Relaxed structures: Im-3m Li(100) on I4/m Nb5Se4(110)

4 cells of Li(100) on 2 of Nb5Se4(110), with [001] along [001]; the film is strained by +0.8% and −0.9% in the plane and +0.1% along its normal. The learned potential PET-MAD placed the film on the substrate, for up to three pairs of terminations. DFT then relaxed up to 6 Å on each side of the interface, with the rest of the substrate held and the rest of the film rigid, and the same atoms of each slab alone.

The interface (Li28Nb20Se16), relaxed in r2SCAN+rVV10:
64
Lattice="3.4443 0 0 0 14.0067 0 0 0 38.4" pbc="T T F"
Se 0 5.51 7.399
Se 1.722 12.514 7.399
Nb 0 0.494 7.828
Nb 1.722 7.498 7.828
Se 1.724 2.446 8.094
Se 0.002 9.45 8.094
Nb 1.723 4.702 9.342
Nb 0.001 11.705 9.342
Nb 0.001 6.944 9.812
Nb 1.723 13.947 9.812
Nb 0 2.243 10.194
Nb 1.722 9.246 10.194
Se 0 4.592 11.387
Se 1.722 11.595 11.387
Nb 1.722 6.522 12.011
Nb 0 13.525 12.011
Se 1.722 1.567 12.138
Se 0 8.57 12.138
Se 1.722 5.437 14.379
Se 0 12.44 14.379
Nb 1.722 0.481 14.507
Nb 0 7.485 14.507
Se 3.441 2.368 15.303
Se 1.726 9.371 15.303
Nb 0.003 4.805 16.307
Nb 1.72 11.808 16.307
Nb 3.435 0.007 16.709
Nb 1.731 7.01 16.708
Nb 1.714 2.205 17.419
Nb 0.008 9.209 17.419
Se 1.721 4.794 18.379
Se 0.002 11.796 18.379
Nb 0.027 6.832 18.869
Nb 1.695 13.833 18.87
Se 3.414 1.753 19.604
Se 1.751 8.758 19.606
Li 3.256 4.186 20.347
Li 1.932 11.188 20.363
Li 1.867 6.774 21.261
Li 3.295 13.795 21.27
Li 1.45 2.027 21.776
Li 0.273 9.013 21.783
Li 0.587 5.11 22.904
Li 1.094 12.106 22.903
Li 2.613 0.17 24.156
Li 2.532 3.238 24.233
Li 2.506 7.174 24.159
Li 2.596 10.238 24.23
Li 0.84 1.687 26.017
Li 0.84 5.189 26.017
Li 0.84 8.69 26.017
Li 0.84 12.192 26.017
Li 2.562 3.442 27.704
Li 2.562 6.943 27.704
Li 2.562 10.445 27.704
Li 2.562 13.947 27.704
Li 0.841 1.698 29.382
Li 0.841 5.2 29.382
Li 0.841 8.702 29.382
Li 0.841 12.203 29.382
Li 2.563 3.452 31.232
Li 2.563 6.953 31.232
Li 2.563 10.455 31.232
Li 2.563 13.957 31.232

The strained slab of Im-3m Li(100) alone (Li28), relaxed in r2SCAN+rVV10:
28
Lattice="3.4443 0 0 0 14.0067 0 0 0 24" pbc="T T F"
Li 2.56 0.07 6.784
Li 2.56 3.571 6.784
Li 2.56 7.073 6.784
Li 2.56 10.575 6.784
Li 0.838 1.818 8.635
Li 0.838 5.32 8.635
Li 0.838 8.821 8.635
Li 0.838 12.323 8.635
Li 2.559 0.061 10.314
Li 2.559 3.562 10.314
Li 2.559 7.064 10.314
Li 2.559 10.566 10.314
Li 0.837 1.807 12.001
Li 0.837 5.309 12.001
Li 0.837 8.811 12.001
Li 0.837 12.312 12.001
Li 2.559 0.061 13.688
Li 2.559 3.562 13.688
Li 2.559 7.064 13.688
Li 2.559 10.566 13.688
Li 0.838 1.819 15.365
Li 0.838 5.321 15.365
Li 0.838 8.822 15.365
Li 0.838 12.324 15.365
Li 2.56 0.07 17.216
Li 2.56 3.572 17.216
Li 2.56 7.074 17.216
Li 2.56 10.575 17.216
